Relaxed structures: amorphous SiO2/HfO2 with an oxide layer of 50% Po and 50% Ra

Each slab has the added oxide between SiO2 below and HfO2 above. Learned potentials melted, quenched and relaxed it. DFT then relaxed only its middle, for up to 12 steps.

A slab (Hf24O108Po4Ra4Si24), relaxed in r2SCAN:
164
Lattice="10.5 0 0 0 10.5 0 0 0 30" pbc="T T F"
O 2.688 8.373 5.268
O 5.634 8.903 5.308
O 8.114 7.74 5.365
O 8.917 5.226 5.601
O 0.233 7.231 5.59
O 9.83 2.774 5.813
O 2.514 5.866 5.938
O 7.098 3.295 6.017
Si 9.237 6.753 6.028
Si 4.132 8.754 5.97
O 1.936 1.716 6.089
Si 1.753 7.309 6.116
Si 7.04 8.724 6.112
O 4.581 2.198 6.278
Si 8.638 3.799 6.314
O 4.945 4.82 6.259
O 7.721 10.191 6.331
Si 0.407 1.832 6.64
O 3.812 10.216 6.578
O 10.269 0.332 6.685
Si 5.612 3.394 6.682
Si 3.354 1.25 6.79
Si 3.883 5.871 6.833
O 4.424 7.41 6.858
Si 8.854 0.055 7.444
O 6.888 8.104 7.634
O 9.16 6.843 7.651
O 1.863 7.658 7.735
O 8.757 3.938 7.941
O 0.353 2.418 8.178
O 8.46 1.379 8.294
O 5.71 3.415 8.286
O 3.043 1.366 8.358
O 3.432 5.638 8.388
Si 8.254 7.881 8.506
O 9.001 9.326 8.488
Si 9.342 2.672 8.772
Si 2.546 6.866 9.013
Si 5.852 3.037 9.864
O 1.282 6.21 9.911
O 3.24 7.988 9.865
Si 3.352 1.406 9.955
O 8.335 7.803 10.116
O 6.636 1.658 10.231
O 4.328 2.677 10.303
O 9.369 2.629 10.363
O 3.879 10.446 10.425
O 6.726 4.21 10.62
O 9.234 5.339 10.612
O 1.984 1.709 10.752
O 9.668 10.414 10.842
Si 0.342 5.456 11.004
Si 3.634 8.971 11.089
Si 8.605 9.115 11.076
O 7.188 9.824 11.239
Si 9.468 1.427 11.43
O 1.055 4.057 11.406
Si 7.786 5.145 11.44
Si 6.709 0.827 11.643
O 5.026 8.349 11.587
O 7.011 6.516 11.882
Si 1.568 2.633 12.024
O 2.465 8.968 12.234
O 8.135 1.431 12.37
O 0.346 6.276 12.446
O 9.295 8.514 12.441
O 0.155 1.81 12.468
Si 5.532 7.064 12.456
O 5.521 0.963 12.615
O 4.508 5.891 12.57
O 8.373 4.602 12.893
Po 0.572 9.346 13.238
O 2.516 2.69 13.275
Po 9.4 6.172 13.896
O 5.87 7.819 13.89
Ra 2.76 5.25 14.278
O 0.489 7.917 14.607
O 9.887 0.091 14.762
Ra 4.66 1.553 14.816
Po 9.2 1.975 14.755
O 10.4 4.749 14.856
Si 5.477 7.874 15.445
O 7.499 1.577 15.719
O 3.966 7.309 15.846
O 4.564 4.025 15.965
O 6.698 7.028 16.124
O 5.234 9.367 16.096
O 1.666 3.631 16.445
O 2.639 0.237 16.457
O 10.026 2.182 16.69
O 8.299 4.122 16.765
Hf 10.383 4.421 16.964
Hf 3.394 8.915 16.983
O 9.634 6.267 17.111
Hf 1.659 1.805 17.289
Ra 9.701 9.087 17.264
Hf 7.603 5.997 17.485
Hf 7.674 2.336 17.657
Hf 4.438 4.041 17.823
O 1.724 7.969 17.902
O 5.819 2.485 18.161
O 3.038 2.556 18.503
O 6.097 5.082 18.508
O 0.855 0.523 18.6
O 8.03 0.611 18.555
O 7.828 7.546 18.691
O 3.131 5.417 18.813
O 0.522 3.829 18.945
O 4.04 8.688 18.866
O 8.257 3.611 19.374
Po 2.554 7.398 19.691
Hf 2.56 3.876 20.245
Ra 4.408 0.597 20.287
O 4.519 3.653 20.296
Hf 6.447 4.031 20.309
O 9.548 9.421 20.366
Hf 0.609 0.345 20.504
Hf 8.059 0.428 20.529
O 9.475 5.905 20.474
Hf 9.882 3.988 20.569
Hf 8.307 7.509 20.575
O 9.632 1.752 20.782
O 1.832 9.264 20.91
O 6.766 2.023 21.016
O 1.761 2.106 20.992
O 1.525 5.375 21.029
O 6.981 9.227 21.021
O 6.894 5.812 21.051
O 3.035 0.392 22.667
O 8.284 0.394 22.666
O 3.03 3.902 22.664
O 8.281 3.894 22.666
O 3.036 7.394 22.664
O 8.285 7.397 22.664
O 0.508 0.396 22.862
O 5.758 0.395 22.858
O 0.505 3.895 22.861
O 5.755 3.896 22.86
O 0.511 7.397 22.856
O 5.76 7.397 22.863
Hf 1.623 5.646 23.148
Hf 6.872 5.646 23.15
Hf 1.621 2.146 23.151
Hf 6.872 2.146 23.15
Hf 1.627 9.147 23.15
Hf 6.876 9.146 23.151
Hf 4.292 0.394 24.248
Hf 9.539 0.393 24.25
Hf 4.284 3.896 24.248
Hf 4.289 7.395 24.25
Hf 9.542 7.395 24.245
Hf 9.535 3.894 24.25
O 8.244 2.146 24.623
O 2.995 2.151 24.619
O 2.992 5.649 24.625
O 8.245 5.649 24.621
O 3 9.145 24.624
O 8.251 9.147 24.624
O 0.185 2.144 24.677
O 5.435 2.144 24.673
O 0.185 5.646 24.671
O 5.434 5.644 24.674
O 0.191 9.144 24.673
O 5.441 9.147 24.675

A slab (Hf24O108Po4Ra4Si24), relaxed in r2SCAN:
164
Lattice="10.5 0 0 0 10.5 0 0 0 30" pbc="T T F"
O 8.064 9.692 5.257
O 6.904 7.275 5.499
O 8.141 2.042 5.699
O 1.685 6.778 5.768
O 9.667 7.594 5.773
O 1.143 9.414 5.762
O 4.306 6.373 5.895
Si 8.178 8.204 5.963
O 1.596 1.596 6.076
O 2.412 4.269 6.136
Si 8.206 0.493 6.252
Si 0.683 7.931 6.296
Si 2.838 5.842 6.422
O 10.346 3.455 6.451
Si 0.858 0.258 6.644
Si 5.647 7.048 6.551
Si 1.409 3.101 6.709
O 9.749 0.4 6.766
Si 8.802 3.103 6.775
O 8.108 4.556 6.95
O 6.993 0.261 7.347
O 5.395 8.51 7.28
O 7.948 8.412 7.583
O 6.148 6.028 7.699
O 0.767 7.976 7.926
O 2.857 6.079 8.016
Si 6.639 9.309 8.015
O 8.52 2.298 8.172
O 1.36 10.481 8.167
O 1.627 2.932 8.296
Si 7.375 5.182 8.267
Si 0.899 9.18 9.017
O 6.852 3.969 9.201
O 8.376 6.075 9.2
O 3.677 3.957 9.428
Si 3.454 5.561 9.413
Si 7.812 2.717 9.619
O 6.651 9.156 9.601
Si 2.444 2.917 9.668
O 4.854 6.262 9.833
O 2.856 1.394 9.912
O 10.053 9.582 9.854
O 1.957 8.668 10.129
O 6.819 1.599 10.239
O 4.363 9.896 10.359
O 2.424 5.957 10.601
Si 8.435 6.324 10.802
O 8.787 3.13 10.85
Si 5.721 9.248 10.899
O 1.631 3.396 10.961
Si 3.555 0.6 11.101
O 8.621 7.872 11.229
Si 5.473 6.35 11.316
O 6.984 5.831 11.412
Si 9.528 9.234 11.355
O 9.584 5.458 11.531
Si 6.233 1.357 11.742
O 5.51 7.901 11.731
Si 1.924 8.838 11.741
O 4.626 1.615 11.767
O 6.327 10.226 12.011
O 2.536 10.294 12.082
Si 9.22 3.971 12.208
Si 2.821 6.047 12.167
O 0.375 8.742 12.206
O 4.416 5.65 12.339
O 8.869 10.325 12.275
Si 1.599 3.442 12.597
O 2.646 7.624 12.556
O 0.018 3.28 12.895
O 6.947 1.899 13.025
O 1.938 5.039 13.046
O 2.566 2.449 13.32
O 8.261 4.288 13.427
Hf 7.721 0.201 14.028
Po 9.681 7.592 14.294
Po 6.842 5.302 14.748
O 3.421 0.091 14.779
O 6.285 9.597 14.844
O 9.149 9.389 14.934
Po 4.029 1.971 15.073
Po 4.549 8.579 15.098
O 8.046 1.527 15.35
O 8.433 6.452 15.522
O 5.424 6.687 15.45
O 0.647 7.549 15.565
O 2.531 2.78 16.09
O 6.665 3.986 16.216
Ra 1.277 0.159 16.435
Ra 1.098 4.995 16.483
O 4.68 1.355 16.97
O 4.028 8.748 16.975
Hf 8.002 2.447 17.087
O 9.308 3.874 17.43
O 9.408 1.095 17.59
Ra 4.492 4.32 18.169
Ra 9.246 8.095 18.167
O 2.853 6.557 18.459
O 6.604 2.269 18.633
Hf 4.891 0.771 18.868
O 0.256 5.911 18.892
O 5.679 6.521 18.89
O 5.979 9.507 18.898
O 0.733 9.836 18.901
O 0.822 2.745 19.044
Hf 4.261 7.97 18.969
O 3.423 9.946 19.342
Hf 9.8 4.223 19.42
Hf 10.062 0.959 19.464
O 3.682 2.114 19.728
O 7.923 4.734 19.843
O 8.659 10.225 19.972
O 8.94 2.466 20.297
Hf 1.774 6.239 20.315
O 8.031 7.669 20.321
O 2.95 4.617 20.385
Hf 7.004 2.796 20.592
Hf 2.089 2.872 20.626
Hf 6.713 6.221 20.564
O 3.056 7.813 20.628
Hf 7.01 9.436 20.624
Hf 1.821 9.467 20.588
O 6.009 0.934 20.91
O 0.572 7.926 21.019
O 0.944 0.906 21.057
O 5.775 4.338 21.075
O 0.491 4.438 21.09
O 5.611 7.941 21.117
O 1.753 2.669 22.714
O 7.008 2.665 22.722
O 1.757 6.164 22.714
O 7.008 6.159 22.719
O 1.753 9.662 22.713
O 7.002 9.668 22.721
O 4.478 2.665 22.907
O 9.729 2.669 22.918
O 4.481 6.165 22.916
O 9.729 6.168 22.911
O 4.476 9.667 22.916
O 9.722 9.665 22.905
Hf 0.338 0.915 23.194
Hf 5.593 0.917 23.205
Hf 0.344 4.419 23.199
Hf 5.595 4.414 23.202
Hf 0.342 7.918 23.196
Hf 5.591 7.916 23.202
Hf 3.005 2.664 24.298
Hf 8.256 2.666 24.309
Hf 3.005 6.164 24.302
Hf 8.258 6.165 24.304
Hf 3.002 9.665 24.3
Hf 8.256 9.664 24.302
O 1.706 0.915 24.666
O 4.147 0.919 24.726
O 6.959 0.919 24.681
O 9.401 0.911 24.722
O 1.707 4.42 24.677
O 4.149 4.411 24.721
O 6.959 4.415 24.68
O 9.403 4.42 24.727
O 1.709 7.917 24.671
O 4.151 7.914 24.726
O 6.962 7.914 24.672
O 9.404 7.918 24.724

A slab (Hf24O108Po4Ra4Si24), relaxed in r2SCAN:
164
Lattice="10.5 0 0 0 10.5 0 0 0 30" pbc="T T F"
O 3.106 8.949 5.237
O 0.48 10.253 5.266
O 5.95 8.423 5.388
O 4.925 0.256 5.718
O 8.492 9.428 5.825
Si 4.584 9.181 5.915
O 8.967 1.576 5.966
Si 1.683 9.349 5.96
Si 9.61 0.079 6.144
O 7.892 6.78 6.063
Si 7.364 8.308 6.232
O 0.907 7.991 6.354
O 6.48 2.259 6.481
O 8.209 4.13 6.657
O 10.202 5.732 6.776
Si 5.309 1.259 6.922
Si 8.014 2.541 6.888
Si 8.597 5.654 7.007
O 3.987 2.076 7.29
O 2.145 10.183 7.272
Si 0.682 6.831 7.432
O 4.511 8.769 7.509
O 10.131 0.107 7.702
O 2.105 6.207 7.803
O 7.072 8.589 7.816
O 5.833 0.377 8.184
Si 1.116 0.447 8.265
O 1.533 2.036 8.25
O 8.243 2.182 8.46
Si 3.064 2.583 8.488
Si 5.747 9.278 8.454
O 3.358 4.165 8.556
O 8.265 6.064 8.557
O 0.012 7.313 8.836
Si 2.675 5.5 9.123
Si 9.172 6.891 9.608
O 1.248 10.296 9.713
O 3.919 6.316 9.793
O 3.399 1.865 9.913
O 5.63 9.112 10.038
Si 8.127 1.922 10.052
O 8.557 8.269 10.098
O 8.359 0.342 10.294
O 1.55 5.191 10.27
O 6.683 2.348 10.708
O 9.433 2.656 10.678
O 9.605 6.017 10.89
Si 8.751 9.519 11.094
O 5.173 4.457 11.184
Si 4.744 6.002 11.169
Si 1.351 9.717 11.195
O 2.087 8.283 11.288
Si 2.897 1.702 11.448
O 6.038 6.973 11.385
Si 0.5 5.459 11.485
Si 6.008 8.617 11.535
O 1.418 2.34 11.679
O 10.282 9.609 11.708
Si 5.693 3.055 11.831
O 2.486 0.168 11.941
Si 10.314 2.618 12.061
O 7.471 9.211 12.093
O 4.282 2.188 12.211
O 0.051 4.21 12.392
O 3.696 6.342 12.362
Si 2.435 7.325 12.563
O 4.946 9.052 12.627
O 1.113 6.399 12.652
O 9.507 1.886 13.21
O 6.539 3.337 13.158
O 9.169 7.374 14.03
O 2.612 8.14 13.955
Po 9.059 5.173 14.327
Po 3.821 9.769 14.376
Po 7.431 2.006 14.667
Po 7.3 7.865 14.651
O 7.079 5.841 14.976
O 8.621 3.361 15.498
O 5.168 8.863 15.484
O 10.155 5.466 15.894
O 2.562 9.693 16.04
O 6.147 2.866 16.122
O 8.35 0.845 16.151
O 0.994 2.163 16.322
O 7.861 7.976 16.518
O 3.957 1.614 16.669
Ra 0.047 7.906 16.654
Ra 3.823 7.036 17
Hf 2.155 0.845 17.097
Si 4.8 2.939 17.052
O 3.969 4.341 17.06
Hf 9.772 1.817 17.199
O 0.304 10.45 17.508
Ra 7.478 4.96 17.827
Ra 7.126 9.96 18.117
O 9.647 3.47 18.329
O 5.257 3.052 18.649
O 5.224 5.859 19.035
O 9.614 6.139 18.968
O 9.272 1.004 19.098
O 2.037 3.339 19.096
O 2.118 5.905 19.058
O 5.138 8.443 19.088
O 2.064 8.677 19.094
O 2.198 0.716 19.159
O 5.211 0.605 19.32
Hf 3.763 4.472 19.339
O 9.118 8.763 19.329
Hf 0.42 4.605 19.415
Hf 0.258 9.929 19.586
Hf 3.755 9.814 19.789
O 7.329 3.213 20.367
Hf 5.664 2.013 20.621
Hf 5.348 7.098 20.608
Hf 9.249 7.222 20.61
Hf 2.057 2.08 20.75
Hf 8.901 2.1 20.744
Hf 2.045 7.247 20.708
O 3.893 3.143 20.865
O 0.196 3.208 20.876
O 7.308 6.631 20.913
O 0.415 8.434 21.025
O 3.746 5.824 21.124
O 0.383 0.674 21.169
O 7.323 0.767 21.203
O 0.374 5.874 21.16
O 3.723 8.38 21.181
O 3.635 0.65 21.282
O 2.043 1.847 22.833
O 5.544 1.847 22.837
O 9.044 1.848 22.837
O 2.045 7.099 22.842
O 5.544 7.095 22.84
O 9.047 7.099 22.839
O 2.047 4.571 23.032
O 5.546 4.568 23.033
O 9.047 4.571 23.037
O 2.047 9.82 23.035
O 5.547 9.818 23.031
O 9.046 9.82 23.033
Hf 0.295 0.434 23.318
Hf 3.798 0.432 23.317
Hf 7.298 0.434 23.32
Hf 0.297 5.686 23.324
Hf 3.797 5.685 23.322
Hf 7.297 5.683 23.321
Hf 2.046 3.096 24.419
Hf 5.546 3.096 24.423
Hf 9.046 3.096 24.422
Hf 2.045 8.349 24.427
Hf 5.546 8.347 24.423
Hf 9.046 8.348 24.424
O 0.296 1.801 24.79
O 3.796 1.801 24.788
O 7.297 1.8 24.794
O 0.299 4.242 24.846
O 3.796 4.242 24.847
O 7.295 4.242 24.849
O 0.295 7.053 24.798
O 3.798 7.051 24.795
O 7.297 7.051 24.793
O 0.295 9.495 24.846
O 3.797 9.493 24.847
O 7.295 9.493 24.848

A slab (Hf24O108Po4Ra4Si24), relaxed in r2SCAN:
164
Lattice="10.5 0 0 0 10.5 0 0 0 30" pbc="T T F"
O 5.563 3.87 5.255
O 8.309 4.967 5.269
O 2.836 3.386 5.489
O 0.028 6.51 5.528
O 0.514 9.245 5.644
O 0.252 3.848 5.752
O 1.137 1.319 5.947
Si 7.028 4.199 5.957
Si 9.777 5.136 5.991
O 6.629 0.207 6.149
Si 4.324 3.213 6.131
O 9.182 0.542 6.168
O 7.637 2.713 6.165
Si 1.472 2.885 6.225
O 4.456 1.588 6.26
O 4.326 9.26 6.308
Si 0.607 7.782 6.359
Si 0.201 0.11 6.479
Si 5.103 0.162 6.701
Si 7.81 1.194 6.665
O 2.194 7.564 6.677
Si 3.623 8.075 7.247
O 6.644 5.121 7.252
O 4.559 6.758 7.461
O 4.365 4.037 7.553
O 9.522 5.233 7.578
O 10.154 7.907 7.682
O 1.792 2.909 7.817
Si 5.218 5.362 8.02
O 0.399 10.289 8.101
O 5.194 0.178 8.309
O 7.838 1.337 8.266
O 3.38 8.829 8.673
Si 10.381 8.952 8.914
Si 0.984 2.843 9.241
Si 9.586 5.101 9.184
O 10.168 1.875 9.295
Si 8.859 0.868 9.444
O 9.009 9.712 9.435
O 0.49 4.37 9.542
Si 4.423 9.828 9.501
O 5.28 5.391 9.591
O 9.486 6.591 9.877
O 8.459 4.226 10.005
O 0.806 8.693 10.185
O 2.046 2.385 10.348
O 3.922 0.583 10.438
O 5.18 8.721 10.454
Si 4.41 5.059 10.914
O 2.847 5.53 10.942
O 8.338 1.087 10.987
Si 3.456 2.038 11.047
O 4.402 3.407 11.007
O 7.272 7.322 11.135
Si 8.795 6.901 11.333
Si 8.578 4.021 11.644
Si 5.758 7.673 11.598
Si 0.396 9.04 11.738
O 5.081 6.199 11.884
O 0.104 0.15 11.966
O 9.769 2.929 12.022
O 9.512 8.181 12.036
Si 9.448 1.318 12.177
O 9.055 5.521 12.179
O 7.191 3.637 12.343
O 3.25 1.771 12.629
Po 1.76 5.947 12.643
O 1.541 8.391 12.616
O 5.708 8.457 13.008
O 2.093 4.042 13.421
O 8.901 1.129 13.7
Si 3.127 2.853 13.852
O 2.984 6.542 14.004
Po 7.425 9.098 14.15
O 5.558 0.768 14.181
O 4.59 3.554 14.229
Po 6.553 2.866 14.275
Ra 3.303 9.165 14.425
O 7.83 7.201 14.489
O 2.472 2.111 15.097
O 7.358 4.291 15.622
O 6.154 9.303 15.733
O 8.988 9.588 15.713
Si 5.674 0.4 15.78
Po 9.771 0.908 15.761
O 1.032 10.498 15.882
Hf 8.308 6.054 16.036
O 6.852 1.431 16.22
O 10.201 6.07 16.169
Ra 2.47 5.332 16.381
O 4.247 0.416 16.52
Hf 2.445 1.332 16.979
O 3.099 7.981 17.061
O 0.586 2.259 17.42
O 3.346 2.97 17.559
O 7.691 7.121 17.553
Ra 0.162 8.213 17.888
Ra 6.921 2.968 18.367
O 2.244 10.378 18.611
Hf 3.642 8.686 18.765
O 5.508 9.802 18.848
O 9.142 4.273 18.948
O 8.583 9.528 18.904
O 1.759 4.722 19.029
O 5.116 4.724 18.975
Hf 6.98 8.3 19.061
Hf 0.304 3.17 19.235
Hf 3.561 3.496 19.468
O 5.089 7.407 19.507
O 2.366 7.55 19.799
O 10.195 1.407 19.941
O 4.739 2.016 19.918
O 2.025 2.31 20.19
O 10.315 6.743 20.213
O 7.393 6.792 20.322
O 7.289 1.361 20.373
Hf 8.807 0.103 20.566
Hf 1.72 0.368 20.556
Hf 5.527 0.369 20.592
Hf 8.865 5.421 20.595
Hf 5.539 5.756 20.591
Hf 1.601 5.968 20.634
O 3.56 9.922 20.966
O 0.122 4.307 21.126
O 7.055 4.417 21.093
O 3.581 4.831 21.087
O 7.049 9.404 21.08
O 0.17 9.664 21.091
O 1.835 0.36 22.724
O 5.34 0.357 22.723
O 8.839 0.361 22.724
O 1.844 5.61 22.738
O 5.343 5.609 22.738
O 8.846 5.614 22.744
O 1.839 3.083 22.929
O 5.342 3.082 22.926
O 8.842 3.087 22.932
O 1.844 8.33 22.921
O 5.342 8.328 22.922
O 8.843 8.333 22.93
Hf 0.092 4.201 23.225
Hf 3.592 4.198 23.218
Hf 7.092 4.2 23.223
Hf 0.094 9.448 23.206
Hf 3.593 9.447 23.204
Hf 7.091 9.446 23.208
Hf 1.839 1.608 24.312
Hf 5.34 1.608 24.311
Hf 8.839 1.608 24.313
Hf 1.845 6.864 24.319
Hf 5.343 6.862 24.32
Hf 8.845 6.865 24.326
O 0.087 0.313 24.681
O 3.59 0.315 24.675
O 7.089 0.314 24.68
O 0.09 2.755 24.747
O 3.59 2.756 24.741
O 7.089 2.755 24.745
O 0.1 5.567 24.701
O 3.595 5.567 24.692
O 7.093 5.567 24.698
O 0.097 8.011 24.74
O 3.593 8.012 24.74
O 7.091 8.01 24.741

A slab (Hf24O108Po4Ra4Si24), relaxed in r2SCAN:
164
Lattice="10.5 0 0 0 10.5 0 0 0 30" pbc="T T F"
O 8.124 0.929 5.273
O 7.974 6.078 5.417
O 0.269 1.223 5.545
O 9.106 3.44 5.474
O 7.489 8.835 5.49
O 5.513 0.102 5.586
Si 9.298 1.867 5.911
Si 7.098 10.354 5.935
O 2.879 0.58 6.085
O 4.642 2.486 6.178
Si 8.251 4.642 6.196
O 5.643 7.14 6.21
Si 7.268 7.373 6.17
O 1.047 9.253 6.35
O 6.774 4.021 6.395
O 4.247 4.987 6.432
Si 1.318 0.357 6.465
Si 4.408 0.924 6.47
O 2.831 7.26 6.529
Si 5.257 3.793 6.864
Si 4.265 6.544 6.852
Si 1.547 7.996 7.256
O 7.22 0.104 7.547
O 9.171 1.807 7.531
O 0.276 7.023 7.539
O 9.016 5.047 7.585
O 8.074 7.434 7.604
O 1.049 0.831 8.002
O 4.71 0.629 8.06
Si 9.333 6.546 8.159
O 5.75 8.758 8.363
O 5.366 3.629 8.477
O 4.401 6.579 8.475
Si 6.03 10.327 8.6
Si 10.263 1.562 8.684
O 2.059 8.61 8.664
O 2.837 3.448 9.037
O 0.236 2.984 9.312
Si 5.156 7.672 9.366
Si 4.327 3.68 9.698
O 9.427 6.738 9.776
O 9.473 0.74 9.857
O 6.601 0.11 10.079
Si 1.634 3.124 10.078
O 6.245 6.899 10.244
Si 2.496 8.381 10.195
O 4.123 8.513 10.285
O 4.062 5.043 10.58
O 8.396 9.027 10.633
O 2.12 6.883 10.684
Si 8.162 0.23 10.777
O 1.977 1.74 10.804
O 4.968 2.649 10.79
O 1.848 9.573 11.027
Si 9.088 7.663 11.099
O 7.624 2.008 11.154
O 1.568 4.343 11.156
O 6.865 4.438 11.201
Si 2.679 5.515 11.326
Si 6.681 5.996 11.487
Si 6.374 2.915 11.584
Si 1.946 0.478 11.813
O 8.062 6.689 12.012
O 10.336 7.901 12.129
O 8.568 0.203 12.427
O 3.287 0.499 12.702
O 0.597 0.615 12.689
O 5.732 6.162 12.794
O 3.879 8.074 12.802
Po 9.531 2.072 12.876
O 3.083 5.655 12.892
Po 4.97 9.747 13.033
O 6.047 2.794 13.191
Si 4.262 6.627 13.451
Po 10.197 8.857 13.968
O 6.432 8.495 14.135
O 0.26 2.963 14.301
O 8.224 2.124 14.509
Si 6.851 3.024 14.63
Hf 7.302 6.654 14.56
O 9.163 7.27 14.659
O 7.224 4.609 14.754
O 1.363 8.367 14.924
O 4.286 9.819 14.875
O 4.602 6.595 14.981
Po 2.035 2.277 15.137
O 1.2 0.507 15.207
O 6.052 2.551 15.968
Hf 5.464 8.532 16.104
Hf 2.498 9.646 16.195
O 6.836 7.061 16.393
O 3.429 1.097 16.564
O 1.455 2.862 16.972
O 3.747 8.306 16.994
O 6.154 10.065 17.024
Ra 5.024 5.059 17.193
Hf 5.402 1.284 17.612
Ra 9.122 3.251 17.649
O 1.658 10.215 17.858
Hf 2.278 1.581 18.416
O 4.156 2.83 18.531
O 7.002 1.409 18.798
O 7.129 4.681 18.906
O 4.027 0.381 18.988
O 0.241 1.586 19.188
O 3.697 5.281 19.365
O 9.534 7.065 19.565
Ra 0.066 9.39 19.705
O 0.128 4.213 19.775
O 4.459 8.134 20.285
O 2.322 2.408 20.392
Hf 3.95 3.593 20.43
O 1.65 7.375 20.469
Ra 7.173 7.826 20.597
Hf 7.177 4.263 20.748
Hf 0.122 5.996 20.687
Hf 3.822 9.944 20.675
Hf 7.209 1.161 20.79
Hf 0.266 2.585 20.835
O 8.599 2.685 20.84
Hf 3.375 6.561 20.828
O 5.761 2.737 20.898
O 5.364 5.25 21.324
O 2.012 10.271 21.324
O 8.613 10.326 21.258
O 5.64 10.398 21.34
O 2.108 4.96 21.416
O 8.779 5.338 21.426
O 0.177 1.287 22.968
O 3.676 1.294 22.965
O 7.177 1.294 22.967
O 0.18 6.537 22.972
O 3.677 6.546 22.97
O 7.176 6.547 22.972
O 0.179 4.011 23.163
O 3.678 4.019 23.166
O 7.181 4.021 23.16
O 0.177 9.261 23.154
O 3.678 9.268 23.167
O 7.176 9.268 23.166
Hf 1.926 10.381 23.447
Hf 8.928 10.384 23.448
Hf 1.927 5.133 23.455
Hf 5.429 5.137 23.451
Hf 8.931 5.135 23.454
Hf 5.427 10.385 23.453
Hf 7.178 2.55 24.549
Hf 0.177 2.544 24.553
Hf 3.676 2.546 24.551
Hf 0.177 7.799 24.552
Hf 3.677 7.796 24.556
Hf 7.177 7.8 24.557
O 1.926 1.252 24.919
O 5.424 1.256 24.922
O 8.926 1.254 24.92
O 1.93 6.504 24.926
O 5.425 6.506 24.925
O 8.928 6.506 24.925
O 1.925 3.693 24.983
O 5.43 3.697 24.975
O 8.928 3.696 24.98
O 1.922 8.946 24.978
O 5.428 8.948 24.984
O 8.931 8.948 24.976

A slab (Hf24O108Po4Ra4Si24), relaxed in r2SCAN:
164
Lattice="10.5 0 0 0 10.5 0 0 0 30" pbc="T T F"
O 7.371 4.934 5.329
O 4.651 5.591 5.301
O 2.756 3.813 5.537
O 6.246 7.569 5.515
O 1.428 1.684 5.576
O 9.384 2.866 5.57
O 9.777 0.232 5.84
Si 6.162 5.963 5.818
O 4.251 1.66 6.003
Si 10.389 1.69 6.144
Si 3.29 5.213 6.119
O 2.093 6.323 6.131
O 6.211 10.37 6.141
Si 2.782 2.344 6.225
O 6.855 2.518 6.18
Si 8.045 3.649 6.157
O 8.3 8.687 6.289
O 0.492 8.458 6.479
Si 6.706 8.83 6.461
Si 5.757 1.38 6.616
Si 9.676 9.382 6.724
Si 1.117 7.121 7.17
O 6.214 5.723 7.423
O 8.59 4.231 7.597
O 3.717 4.89 7.649
O 10.267 6.33 7.656
O 10.495 1.789 7.776
O 2.528 2.356 7.843
O 6.161 8.542 7.958
O 5.701 1.542 8.229
O 9.468 9.701 8.295
Si 9.78 4.975 8.422
O 2.06 7.514 8.441
O 0.676 4.146 8.461
Si 5.046 5.304 8.455
Si 1.121 2.605 8.617
O 3.405 9.681 9.209
O 5.337 3.955 9.292
O 4.893 6.687 9.345
Si 5.901 7.979 9.441
Si 5.538 2.375 9.618
Si 2.26 8.591 9.604
O 1.013 9.566 9.846
Si 9.929 9.776 9.838
O 9.207 5.159 9.905
O 1.225 2.152 10.146
O 4.359 1.459 10.304
O 5.596 9.393 10.313
O 7.121 7.493 10.385
Si 4.249 10.363 10.421
O 9.529 0.736 10.45
O 6.716 2.327 10.733
O 9.373 8.642 10.852
O 2.688 7.811 10.952
Si 0.025 1.793 11.192
Si 9.117 4.661 11.449
O 9.818 3.178 11.59
Po 7.603 8.824 11.868
O 3.688 10.034 11.896
O 7.593 4.486 11.958
Si 6.529 3.222 12.14
O 5.026 3.822 12.164
O 9.914 5.783 12.293
O 0.723 1.06 12.437
Si 3.028 8.591 12.358
O 1.607 9.011 12.979
Po 3.096 4.013 13.201
O 7.081 7.515 13.245
O 4.057 7.725 13.217
Si 0.678 10.265 13.425
O 6.898 2.402 13.47
O 9.67 9.736 13.663
Si 10.449 5.772 13.85
O 1.483 5.224 13.9
Hf 5.431 6.625 14.255
O 2.982 2.41 14.427
O 4.196 5.034 14.478
O 9.509 4.716 14.638
O 10.371 7.18 14.648
O 1.344 0.244 14.828
Po 7.796 3.614 15.269
O 6.853 5.472 15.43
Si 2.35 1.342 15.528
Hf 9.638 8.85 15.603
O 5.205 7.446 15.935
O 9.127 0.416 16.172
O 3.576 0.681 16.3
O 8.082 7.969 16.275
Ra 6.235 0.208 16.443
O 1.365 2.229 16.504
O 9.27 3.352 16.813
O 6.572 3.099 16.998
Ra 0.112 5.738 17.197
Hf 6.743 6.704 17.227
O 0.269 8.641 17.175
Po 10.071 1.625 17.513
Ra 3.714 3.492 17.819
O 6.231 8.334 18.14
Ra 3.385 8.857 18.104
O 8.189 5.633 18.5
O 5.599 5.513 18.572
O 1.999 5.151 18.75
O 1.319 0.161 18.812
Hf 7.083 3.814 18.878
O 5.543 0.019 19.045
O 8.753 10.432 19.035
Hf 0.005 9.118 19.168
O 8.491 2.545 19.313
O 8.895 7.963 19.619
O 1.211 7.724 19.658
Hf 7.134 9.154 19.696
O 5.718 2.829 19.821
O 3.279 2.059 19.932
O 3.724 7.28 20.145
Hf 1.971 6.048 20.457
Hf 1.786 1.013 20.603
Hf 5.002 1.128 20.579
Hf 5.188 6.122 20.572
Hf 8.614 6.235 20.588
Hf 9.023 1.2 20.69
O 0.207 2.218 20.653
O 6.747 7.52 20.803
O 7.111 4.896 20.94
O 10.433 5.443 20.946
O 7.048 0.101 21.134
O 3.614 4.924 21.135
O 10.462 10.149 21.07
O 3.461 10.307 21.125
O 1.759 0.972 22.741
O 5.254 0.97 22.735
O 8.763 0.973 22.733
O 1.76 6.22 22.737
O 5.257 6.221 22.737
O 8.761 6.224 22.735
O 1.758 3.698 22.931
O 5.255 3.7 22.926
O 8.757 3.702 22.927
O 1.76 8.947 22.929
O 5.256 8.949 22.933
O 8.759 8.953 22.929
Hf 0.007 4.818 23.22
Hf 3.506 4.819 23.222
Hf 7.006 4.819 23.22
Hf 0.011 10.069 23.221
Hf 3.507 10.068 23.226
Hf 7.008 10.067 23.22
Hf 1.757 2.234 24.322
Hf 5.255 2.233 24.316
Hf 8.757 2.232 24.315
Hf 1.758 7.483 24.32
Hf 5.257 7.482 24.321
Hf 8.759 7.485 24.317
O 0.008 0.944 24.692
O 3.508 0.945 24.695
O 7.008 0.943 24.686
O 0.005 3.385 24.746
O 3.507 3.386 24.748
O 7.004 3.383 24.742
O 0.008 6.195 24.689
O 3.507 6.194 24.692
O 7.009 6.194 24.689
O 0.008 8.636 24.746
O 7.008 8.634 24.746
O 3.506 8.635 24.753
